Relaxed surfaces of Ba12PtAu6 (R-3)

Miller indices refer to the conventional cell with roughly a = 14.6 Å, c = 13.8 Å. A slab's termination, or an adsorbate's site, needn't be the most stable one. Unless it was free, the lattice is the bulk crystal's, which may come from another functional.

A (0001) slab (18 Au, 36 Ba and 3 Pt atoms), relaxed in r2SCAN+rVV10:
57
Lattice="14.3322 0 0 7.1661 12.4121 0 0 0 28.0213" pbc="T T F"
Ba 11.622 0.756 7.888
Ba 2.01 1.969 7.888
Ba 7.866 9.687 7.888
Ba 12.657 5.99 8.58
Ba 17.149 7.966 8.58
Ba 13.191 10.868 8.58
Pt 0 0 9.218
Au 15.607 4.879 9.372
Au 10.753 8.868 9.372
Au 16.636 11.077 9.372
Au 4.865 1.29 9.873
Au 10.783 3.569 9.873
Au 5.85 7.554 9.873
Ba 8.264 1.518 10.332
Ba 4.349 4.496 10.332
Ba 8.885 6.397 10.332
Ba 13.633 2.477 11.025
Ba 19.703 10.568 11.025
Ba 9.661 11.779 11.025
Ba 15.237 5.804 12.427
Ba 11.741 8.727 12.427
Ba 16.019 10.293 12.427
Ba 5.362 1.754 13.164
Ba 10.132 3.767 13.164
Ba 6.004 6.891 13.164
Au 8.369 0.87 13.729
Au 3.736 4.729 13.729
Au 9.394 6.812 13.729
Pt 14.332 8.275 14.011
Au 13.13 3.267 14.292
Au 19.27 9.737 14.292
Au 10.597 11.82 14.292
Ba 11.366 0.371 14.858
Ba 1.804 2.383 14.858
Ba 8.328 9.658 14.858
Ba 12.645 6.256 15.594
Ba 16.924 7.823 15.594
Ba 13.428 10.745 15.594
Ba 7.865 1.661 16.996
Ba 4.672 4.77 16.996
Ba 8.961 5.981 16.996
Ba 13.235 2.619 17.69
Ba 19.779 10.152 17.69
Ba 9.983 12.053 17.69
Au 10.715 0.569 18.148
Au 2.301 2.848 18.148
Au 8.482 8.996 18.148
Au 12.029 5.472 18.649
Au 17.911 7.681 18.649
Au 13.057 11.671 18.649
Pt 7.166 4.137 18.804
Ba 15.473 5.681 19.441
Ba 11.516 8.583 19.441
Ba 16.007 10.56 19.441
Ba 5.156 2.168 20.134
Ba 9.876 3.381 20.134
Ba 6.466 6.862 20.134

A (21-31) slab (18 Au, 36 Ba and 3 Pt atoms), relaxed in r2SCAN+rVV10:
57
Lattice="9.4249 0 0 -4.4173 19.2125 0 0 0 27.6467" pbc="T T F"
Ba 0.279 0.172 7.949
Ba 4.799 2.601 7.869
Ba 0.026 5.155 8.299
Ba 0.133 16.331 8.29
Ba -0.151 11.609 8.453
Ba 5.443 14.066 8.528
Au 1.87 19.142 9.013
Au 2.234 13.907 9.305
Pt 6.439 11.225 9.353
Au 1.125 8.199 9.454
Au 1.758 2.748 9.641
Au 6.555 4.993 9.657
Au -2.883 16.958 9.696
Ba 3.485 10.595 9.949
Ba 7.318 8.337 10.109
Ba 3.527 5.706 10.329
Ba 7.703 2.19 10.843
Ba 3.359 16.91 10.826
Ba 3.45 0.191 10.931
Ba -2.665 11.745 12.278
Ba 1.639 13.669 12.372
Ba 1.306 8.142 12.659
Ba -2.666 16.191 12.891
Ba 1.468 3.285 12.951
Ba 6.931 5.612 12.968
Au 3.192 11.007 13.224
Au 3.649 5.689 13.559
Au -1.671 8.844 13.572
Pt 7.952 2.84 13.823
Au 3.734 16.049 14.075
Au -1.586 19.204 14.088
Au -1.13 13.886 14.423
Ba 8.974 0.069 14.679
Ba 5.012 2.396 14.695
Ba 4.728 8.702 14.755
Ba 0.756 16.751 14.988
Ba 0.424 11.224 15.275
Ba 4.727 13.148 15.369
Ba 3.03 5.49 16.716
Ba 8.202 3.491 16.804
Ba -1.297 7.983 16.821
Ba -1.465 19.187 17.317
Ba 4.17 16.556 17.538
Ba -1.422 14.298 17.698
Au -0.075 0.687 17.99
Au 4.722 2.933 18.006
Au 4.946 7.935 17.951
Au 0.938 16.694 18.193
Au -0.171 10.986 18.342
Pt 5.049 13.668 18.294
Au 0.193 5.751 18.634
Ba 6.045 10.827 19.119
Ba 2.214 13.284 19.194
Ba 6.454 0.525 19.348
Ba 1.929 8.562 19.357
Ba 6.201 5.509 19.698
Ba 1.681 3.079 19.777

A (10-11) slab (12 Au, 24 Ba and 2 Pt atoms), relaxed in r2SCAN+rVV10:
38
Lattice="9.4249 0 0 -1.4724 9.3092 0 0 0 32.6526" pbc="T T F"
Ba -0.122 3.025 7.939
Ba 1.598 7.135 7.985
Au 1.3 0.326 8.758
Ba 6.294 8.239 8.785
Au 6.854 1.953 9.586
Ba 3.665 2.336 9.865
Au 1.261 4.982 10.346
Ba 7.52 4.653 11.222
Ba -0.119 8.387 11.66
Pt 6.422 7.451 11.769
Ba 3.461 6.773 12.053
Ba 6.967 0.946 12.632
Au 3.72 0.95 12.952
Ba 1.434 3.413 13.254
Au 7.87 3.492 14.579
Ba 6.721 6.565 14.701
Au 3.209 5.715 15.192
Ba 4.76 2.938 15.579
Ba 1.65 8.542 15.665
Ba 0.413 4.905 16.988
Ba 8.2 1.2 17.074
Au -1.146 7.732 17.461
Ba 4.766 6.882 17.952
Au 5.09 0.646 18.074
Ba 2.101 0.725 19.398
Au -0.184 3.188 19.701
Ba 5.993 3.193 20.021
Ba 8.027 6.675 20.599
Pt 5.066 5.997 20.883
Ba 2.181 5.06 20.992
Ba 3.968 8.794 21.431
Au 0.802 8.466 22.307
Ba -0.13 1.802 22.788
Au 6.106 2.186 23.067
Au 2.235 3.812 23.894
Ba 5.194 5.208 23.868
Ba 3.657 1.113 24.713
Ba 0.465 6.312 24.668
